Relaxed structures from a DFT study of interstitial Al at the Lomer edge dislocation in Si (Fd-3m)

They can include metastable forms and reference structures, such as a clean host or a free molecule. Learned potentials proposed many of the starting structures, and made any amorphous part.

The defect in the dipole's cell (AlSi560, charge +1), relaxed in r2SCAN:
561
Lattice="19.118 -19.3038 -1.9265 19.1181 19.3038 1.9234 0 0 15.3992" pbc="T T T"
Si 19.202 -17.249 0
Si 21.218 -15.865 -0.002
Si 17.402 -15.831 0
Si 15.893 -11.678 -0.001
Si 19.628 -11.738 -0.001
Si 23.468 -11.734 -0.002
Si 12.125 -11.553 -0.001
Si 25.448 -10.372 -0.002
Si 10.193 -10.288 -0.001
Si 14.05 -10.291 -0.001
Si 17.783 -10.318 -0.002
Si 21.552 -10.345 -0.002
Si 8.273 -6.471 -0.001
Si 12.114 -6.471 -0.001
Si 15.824 -6.31 -0.001
Si 19.527 -6.196 -0.002
Si 23.39 -6.171 -0.002
Si 27.345 -6.046 -0.003
Si 31.279 -6.046 -0.003
Si 10.193 -5.237 -0.001
Si 6.49 -5.022 -0.001
Si 13.897 -5.022 -0.001
Si 17.576 -4.815 -0.002
Si 21.391 -4.808 -0.002
Si 25.283 -4.746 -0.003
Si 33.341 -4.747 -0.003
Si 29.312 -4.591 -0.003
Si 9.003 -1.244 -0.001
Si 11.384 -1.245 -0.001
Al 29.309 -1.184 -0.004
Si 5.413 -0.766 0
Si 14.974 -0.765 -0.002
Si 1.545 -0.71 0
Si 18.843 -0.71 -0.002
Si 22.706 -0.673 -0.002
Si 35.918 -0.672 -0.003
Si 26.629 -0.539 -0.003
Si 31.994 -0.541 -0.003
Si 18.854 -18.592 1.925
Si 17.583 -14.479 1.927
Si 21.395 -14.496 1.923
Si 19.535 -13.103 1.924
Si 23.396 -13.136 1.923
Si 15.828 -12.989 1.925
Si 10.194 -9.009 1.924
Si 14.048 -9.008 1.924
Si 17.781 -8.983 1.924
Si 21.549 -8.955 1.923
Si 25.446 -8.937 1.923
Si 29.312 -8.931 1.923
Si 8.262 -7.745 1.924
Si 12.125 -7.745 1.924
Si 15.893 -7.621 1.924
Si 19.626 -7.562 1.923
Si 23.468 -7.571 1.923
Si 27.374 -7.489 1.925
Si 10.193 -3.992 1.924
Si 6.584 -3.721 1.924
Si 13.803 -3.722 1.924
Si 17.384 -3.46 1.923
Si 21.206 -3.439 1.923
Si 33.487 -3.35 1.92
Si 25.138 -3.349 1.92
Si 29.313 -3.121 1.934
Si 8.505 -2.477 1.924
Si 11.882 -2.477 1.924
Si 4.988 -2.098 1.925
Si 15.399 -2.097 1.923
Si 19.192 -2.052 1.924
Si 23.043 -2.019 1.924
Si 35.581 -2.018 1.923
Si 27.035 -1.901 1.949
Si 31.589 -1.902 1.949
Si 7.939 1.895 1.924
Si 12.448 1.894 1.924
Si 3.94 2.021 1.925
Si 16.448 2.021 1.924
Si 20.304 2.055 1.925
Si 24.087 2.114 1.937
Si 34.536 2.114 1.934
Si 10.193 3.11 1.924
Si 6.045 3.343 1.924
Si 14.342 3.342 1.924
Si 18.287 3.438 1.924
Si 22.103 3.473 1.926
Si 25.691 3.73 1.926
Si 32.933 3.73 1.925
Si 29.312 4 1.922
Si 8.257 7.481 1.924
Si 12.131 7.481 1.924
Si 16.038 7.569 1.924
Si 19.878 7.566 1.924
Si 23.613 7.626 1.923
Si 27.38 7.751 1.923
Si 10.194 8.924 1.924
Si 14.057 8.932 1.924
Si 17.954 8.958 1.924
Si 21.723 8.986 1.923
Si 25.456 9.013 1.923
Si 23.682 12.994 1.923
Si 16.116 13.133 1.924
Si 19.978 13.108 1.923
Si 18.114 14.497 1.923
Si 21.929 14.488 1.923
Si 27.618 2.49 1.962
Si 31.005 2.49 1.963
Si 19.201 -17.248 3.849
Si 21.217 -15.866 3.848
Si 15.893 -11.678 3.85
Si 19.629 -11.737 3.848
Si 23.468 -11.734 3.847
Si 12.125 -11.553 3.849
Si 25.448 -10.372 3.848
Si 10.193 -10.289 3.849
Si 14.049 -10.291 3.849
Si 17.783 -10.318 3.849
Si 21.552 -10.345 3.848
Si 8.273 -6.471 3.849
Si 12.114 -6.471 3.849
Si 15.824 -6.309 3.849
Si 19.527 -6.195 3.848
Si 23.393 -6.167 3.847
Si 10.193 -5.237 3.849
Si 6.49 -5.022 3.849
Si 13.897 -5.022 3.849
Si 17.576 -4.815 3.848
Si 21.391 -4.807 3.849
Si 9.003 -1.244 3.849
Si 11.384 -1.245 3.849
Si 5.412 -0.765 3.85
Si 14.974 -0.765 3.848
Si 18.844 -0.71 3.849
Si 35.91 -0.666 3.85
Si 7.546 0.545 3.849
Si 12.84 0.545 3.849
Si 3.606 0.668 3.85
Si 16.781 0.669 3.849
Si 20.652 0.711 3.849
Si 10.194 4.571 3.849
Si 6.17 4.74 3.849
Si 14.217 4.739 3.849
Si 18.11 4.808 3.849
Si 8.232 6.034 3.849
Si 12.155 6.034 3.849
Si 16.108 6.167 3.849
Si 19.971 6.201 3.85
Si 23.676 6.315 3.849
Si 27.39 6.476 3.848
Si 31.234 6.476 3.847
Si 17.956 10.348 3.849
Si 21.724 10.321 3.848
Si 25.457 10.296 3.848
Si 14.06 10.366 3.849
Si 16.038 11.733 3.849
Si 19.879 11.742 3.848
Si 23.613 11.682 3.848
Si 22.121 15.843 3.848
Si 18.299 15.866 3.848
Si 20.313 17.252 3.848
Si 17.396 -15.837 3.85
Si 27.343 -6.046 3.852
Si 31.281 -6.046 3.852
Si 25.287 -4.742 3.851
Si 33.337 -4.743 3.851
Si 29.312 -4.601 3.868
Si 1.544 -0.71 3.85
Si 22.714 -0.667 3.85
Si 26.645 -0.537 3.861
Si 31.979 -0.537 3.86
Si 24.514 0.774 3.855
Si 34.11 0.775 3.853
Si 28.121 1.234 3.864
Si 30.502 1.234 3.865
Si 21.922 4.824 3.853
Si 25.606 5.029 3.853
Si 33.017 5.029 3.852
Si 29.312 5.244 3.852
Si 12.132 11.814 3.852
Si 18.852 -18.593 5.773
Si 17.582 -14.481 5.773
Si 21.395 -14.496 5.772
Si 19.534 -13.104 5.773
Si 23.396 -13.137 5.772
Si 15.827 -12.991 5.774
Si 10.194 -9.009 5.774
Si 14.048 -9.008 5.773
Si 17.781 -8.982 5.773
Si 21.55 -8.954 5.772
Si 25.446 -8.939 5.774
Si 29.312 -8.929 5.772
Si 8.262 -7.745 5.774
Si 12.125 -7.745 5.774
Si 15.892 -7.622 5.773
Si 19.626 -7.561 5.773
Si 23.469 -7.57 5.772
Si 27.372 -7.49 5.776
Si 10.193 -3.992 5.774
Si 6.583 -3.721 5.774
Si 13.804 -3.721 5.774
Si 17.386 -3.46 5.773
Si 21.211 -3.437 5.773
Si 25.157 -3.343 5.774
Si 33.467 -3.344 5.774
Si 29.312 -3.114 5.773
Si 8.505 -2.477 5.774
Si 11.882 -2.478 5.774
Si 4.987 -2.098 5.774
Si 15.4 -2.098 5.773
Si 19.195 -2.053 5.774
Si 23.052 -2.021 5.774
Si 35.572 -2.021 5.773
Si 27.054 -1.901 5.775
Si 31.57 -1.901 5.775
Si 7.939 1.895 5.774
Si 12.448 1.894 5.774
Si 3.939 2.021 5.774
Si 16.448 2.021 5.774
Si 20.305 2.055 5.774
Si 24.095 2.105 5.778
Si 34.528 2.106 5.777
Si 27.621 2.482 5.779
Si 31.003 2.481 5.78
Si 10.193 3.109 5.774
Si 6.045 3.342 5.774
Si 14.342 3.342 5.774
Si 18.288 3.437 5.773
Si 22.11 3.466 5.776
Si 25.697 3.723 5.774
Si 32.926 3.723 5.773
Si 29.312 3.993 5.773
Si 8.257 7.481 5.774
Si 12.131 7.481 5.774
Si 16.037 7.569 5.774
Si 19.877 7.567 5.774
Si 23.612 7.626 5.774
Si 27.381 7.75 5.774
Si 10.194 8.924 5.774
Si 14.057 8.932 5.775
Si 17.953 8.958 5.774
Si 21.722 8.987 5.773
Si 25.456 9.012 5.773
Si 23.681 12.995 5.773
Si 16.113 13.136 5.773
Si 19.978 13.109 5.773
Si 18.114 14.498 5.774
Si 21.929 14.488 5.773
Si 19.201 -17.248 7.697
Si 21.218 -15.866 7.697
Si 17.395 -15.838 7.695
Si 15.893 -11.677 7.697
Si 19.629 -11.737 7.697
Si 23.467 -11.735 7.697
Si 12.125 -11.553 7.697
Si 25.447 -10.374 7.697
Si 10.193 -10.289 7.699
Si 14.049 -10.291 7.698
Si 17.783 -10.318 7.698
Si 21.553 -10.344 7.697
Si 8.273 -6.471 7.699
Si 12.114 -6.47 7.699
Si 15.824 -6.309 7.698
Si 19.528 -6.195 7.698
Si 23.394 -6.168 7.697
Si 27.348 -6.038 7.697
Si 31.276 -6.038 7.697
Si 10.193 -5.237 7.699
Si 6.49 -5.022 7.699
Si 13.897 -5.022 7.699
Si 17.576 -4.815 7.698
Si 21.392 -4.808 7.698
Si 25.286 -4.743 7.697
Si 33.338 -4.744 7.697
Si 29.312 -4.575 7.697
Si 9.003 -1.244 7.699
Si 11.384 -1.245 7.699
Si 5.412 -0.766 7.699
Si 14.975 -0.765 7.698
Si 1.543 -0.71 7.699
Si 18.845 -0.71 7.698
Si 22.717 -0.667 7.698
Si 35.907 -0.667 7.697
Si 26.659 -0.544 7.697
Si 31.965 -0.544 7.697
Si 7.546 0.545 7.699
Si 12.841 0.545 7.699
Si 3.605 0.668 7.699
Si 16.782 0.668 7.698
Si 20.654 0.711 7.698
Si 24.523 0.767 7.698
Si 34.101 0.767 7.696
Si 28.121 1.241 7.697
Si 30.502 1.241 7.698
Si 10.194 4.57 7.699
Si 6.17 4.74 7.699
Si 14.217 4.739 7.699
Si 18.111 4.807 7.698
Si 21.923 4.823 7.698
Si 25.607 5.027 7.698
Si 33.016 5.027 7.697
Si 29.312 5.241 7.697
Si 8.232 6.034 7.699
Si 12.155 6.034 7.699
Si 16.109 6.166 7.698
Si 19.971 6.2 7.698
Si 23.678 6.313 7.698
Si 27.391 6.474 7.698
Si 31.233 6.474 7.697
Si 17.955 10.349 7.698
Si 21.724 10.322 7.698
Si 25.457 10.296 7.698
Si 14.06 10.365 7.7
Si 16.037 11.734 7.699
Si 19.878 11.742 7.698
Si 23.613 11.682 7.697
Si 12.134 11.814 7.702
Si 22.119 15.844 7.698
Si 18.294 15.868 7.699
Si 20.31 17.251 7.698
Si 18.854 -18.592 9.622
Si 17.583 -14.479 9.618
Si 21.395 -14.496 9.622
Si 19.535 -13.103 9.621
Si 23.396 -13.137 9.622
Si 15.828 -12.989 9.622
Si 10.194 -9.009 9.623
Si 14.049 -9.007 9.623
Si 17.781 -8.983 9.623
Si 21.55 -8.954 9.622
Si 25.446 -8.939 9.62
Si 29.312 -8.929 9.622
Si 8.262 -7.745 9.624
Si 12.125 -7.745 9.623
Si 15.893 -7.621 9.623
Si 19.626 -7.562 9.622
Si 23.469 -7.57 9.622
Si 27.372 -7.49 9.618
Si 10.193 -3.992 9.624
Si 6.583 -3.721 9.624
Si 13.804 -3.721 9.623
Si 17.386 -3.46 9.622
Si 21.211 -3.437 9.622
Si 25.157 -3.343 9.62
Si 33.467 -3.344 9.62
Si 29.312 -3.114 9.62
Si 8.505 -2.477 9.623
Si 11.882 -2.478 9.624
Si 4.987 -2.098 9.624
Si 15.4 -2.098 9.623
Si 19.195 -2.053 9.622
Si 23.052 -2.021 9.621
Si 35.571 -2.021 9.62
Si 27.054 -1.901 9.619
Si 31.57 -1.901 9.619
Si 7.939 1.895 9.623
Si 12.448 1.894 9.623
Si 3.939 2.021 9.624
Si 16.448 2.021 9.623
Si 20.305 2.055 9.622
Si 24.095 2.105 9.618
Si 34.528 2.105 9.616
Si 27.621 2.482 9.615
Si 31.003 2.481 9.616
Si 10.193 3.109 9.624
Si 6.045 3.342 9.623
Si 14.342 3.342 9.624
Si 18.288 3.437 9.623
Si 22.11 3.466 9.621
Si 25.697 3.723 9.621
Si 32.926 3.723 9.621
Si 29.312 3.993 9.621
Si 8.257 7.481 9.623
Si 12.131 7.481 9.623
Si 16.039 7.567 9.623
Si 19.877 7.567 9.622
Si 23.612 7.626 9.621
Si 27.38 7.75 9.622
Si 10.194 8.924 9.623
Si 14.059 8.929 9.623
Si 17.953 8.958 9.623
Si 21.722 8.987 9.622
Si 25.456 9.012 9.623
Si 23.681 12.995 9.622
Si 16.112 13.136 9.624
Si 19.977 13.109 9.623
Si 18.113 14.497 9.623
Si 21.928 14.488 9.623
Si 19.202 -17.249 11.546
Si 21.218 -15.865 11.547
Si 17.402 -15.83 11.545
Si 15.893 -11.678 11.548
Si 19.628 -11.738 11.546
Si 23.468 -11.734 11.547
Si 12.125 -11.553 11.548
Si 25.448 -10.372 11.546
Si 10.194 -10.288 11.549
Si 14.05 -10.291 11.548
Si 17.783 -10.318 11.548
Si 21.552 -10.345 11.547
Si 8.273 -6.471 11.549
Si 12.114 -6.47 11.548
Si 15.824 -6.309 11.548
Si 19.527 -6.195 11.547
Si 23.393 -6.168 11.548
Si 27.343 -6.046 11.542
Si 31.281 -6.046 11.542
Si 10.193 -5.237 11.549
Si 6.49 -5.022 11.548
Si 13.897 -5.022 11.548
Si 17.576 -4.815 11.547
Si 21.391 -4.807 11.547
Si 25.287 -4.742 11.543
Si 33.337 -4.743 11.543
Si 29.312 -4.601 11.524
Si 9.003 -1.244 11.548
Si 11.384 -1.245 11.549
Si 5.412 -0.765 11.549
Si 14.974 -0.765 11.548
Si 1.544 -0.71 11.548
Si 18.844 -0.71 11.547
Si 22.714 -0.667 11.545
Si 35.91 -0.666 11.544
Si 26.645 -0.537 11.534
Si 31.979 -0.538 11.534
Si 7.546 0.545 11.549
Si 12.84 0.545 11.548
Si 3.606 0.668 11.549
Si 16.781 0.669 11.547
Si 20.652 0.711 11.546
Si 24.514 0.774 11.541
Si 34.11 0.775 11.54
Si 28.122 1.234 11.53
Si 30.502 1.234 11.531
Si 10.194 4.57 11.549
Si 6.17 4.74 11.548
Si 14.218 4.739 11.549
Si 18.111 4.808 11.547
Si 21.922 4.824 11.544
Si 25.606 5.029 11.543
Si 33.017 5.029 11.542
Si 29.312 5.244 11.543
Si 8.232 6.034 11.548
Si 12.155 6.034 11.548
Si 16.109 6.166 11.548
Si 19.971 6.201 11.547
Si 23.677 6.315 11.546
Si 27.39 6.476 11.547
Si 31.234 6.477 11.547
Si 17.956 10.348 11.549
Si 21.724 10.322 11.547
Si 25.457 10.296 11.547
Si 14.06 10.364 11.546
Si 16.037 11.734 11.548
Si 19.879 11.742 11.548
Si 23.613 11.683 11.547
Si 12.134 11.813 11.544
Si 22.119 15.844 11.548
Si 18.294 15.868 11.547
Si 20.31 17.251 11.547
Si 27.035 -1.902 13.445
Si 31.588 -1.903 13.445
Si 27.618 2.49 13.432
Si 31.005 2.49 13.433
Si 18.857 -18.589 13.473
Si 17.583 -14.479 13.473
Si 21.395 -14.496 13.472
Si 19.535 -13.103 13.472
Si 23.396 -13.136 13.472
Si 15.826 -12.99 13.473
Si 10.194 -9.008 13.473
Si 14.049 -9.007 13.473
Si 17.781 -8.983 13.473
Si 21.549 -8.955 13.472
Si 25.446 -8.938 13.472
Si 29.312 -8.931 13.471
Si 8.261 -7.745 13.474
Si 12.125 -7.744 13.473
Si 15.893 -7.621 13.473
Si 19.626 -7.562 13.472
Si 23.468 -7.571 13.471
Si 27.374 -7.489 13.469
Si 10.193 -3.992 13.474
Si 6.584 -3.721 13.473
Si 13.803 -3.722 13.473
Si 17.384 -3.46 13.472
Si 21.206 -3.439 13.472
Si 25.138 -3.35 13.474
Si 33.486 -3.35 13.474
Si 29.312 -3.122 13.459
Si 8.505 -2.477 13.473
Si 11.882 -2.477 13.474
Si 4.988 -2.098 13.474
Si 15.399 -2.097 13.473
Si 19.192 -2.052 13.472
Si 23.042 -2.018 13.471
Si 35.581 -2.018 13.47
Si 7.939 1.895 13.473
Si 12.448 1.894 13.473
Si 3.939 2.021 13.473
Si 16.448 2.021 13.473
Si 20.304 2.055 13.471
Si 24.087 2.114 13.459
Si 34.536 2.114 13.458
Si 10.193 3.11 13.473
Si 6.044 3.343 13.473
Si 14.342 3.342 13.473
Si 18.288 3.438 13.473
Si 22.103 3.473 13.47
Si 25.691 3.729 13.469
Si 32.932 3.73 13.469
Si 29.312 4 13.472
Si 8.257 7.481 13.473
Si 12.131 7.481 13.473
Si 16.038 7.569 13.473
Si 19.878 7.566 13.472
Si 23.613 7.626 13.472
Si 27.38 7.751 13.472
Si 10.194 8.924 13.472
Si 14.057 8.932 13.472
Si 17.953 8.958 13.473
Si 21.723 8.986 13.473
Si 25.456 9.013 13.472
Si 23.681 12.995 13.472
Si 16.113 13.136 13.474
Si 19.978 13.109 13.473
Si 18.114 14.498 13.472
Si 21.929 14.488 13.472
Si 7.546 0.545 15.399
Si 12.84 0.545 15.398
Si 3.607 0.669 15.399
Si 16.78 0.669 15.398
Si 20.649 0.714 15.397
Si 24.475 0.805 15.397
Si 34.148 0.804 15.396
Si 28.088 1.304 15.397
Si 30.537 1.304 15.398
Si 10.194 4.571 15.398
Si 6.169 4.74 15.398
Si 14.218 4.739 15.398
Si 18.111 4.808 15.398
Si 21.923 4.824 15.398
Si 25.609 5.027 15.397
Si 33.015 5.027 15.397
Si 29.312 5.244 15.397
Si 8.232 6.034 15.398
Si 12.155 6.034 15.398
Si 16.109 6.167 15.398
Si 19.971 6.201 15.398
Si 23.679 6.313 15.397
Si 27.39 6.477 15.397
Si 31.234 6.477 15.396
Si 17.956 10.347 15.398
Si 21.724 10.322 15.397
Si 25.457 10.296 15.397
Si 14.06 10.366 15.398
Si 16.038 11.732 15.398
Si 19.879 11.742 15.397
Si 23.613 11.683 15.397
Si 12.132 11.814 15.395
Si 22.121 15.843 15.398
Si 18.3 15.866 15.398
Si 20.313 17.252 15.397
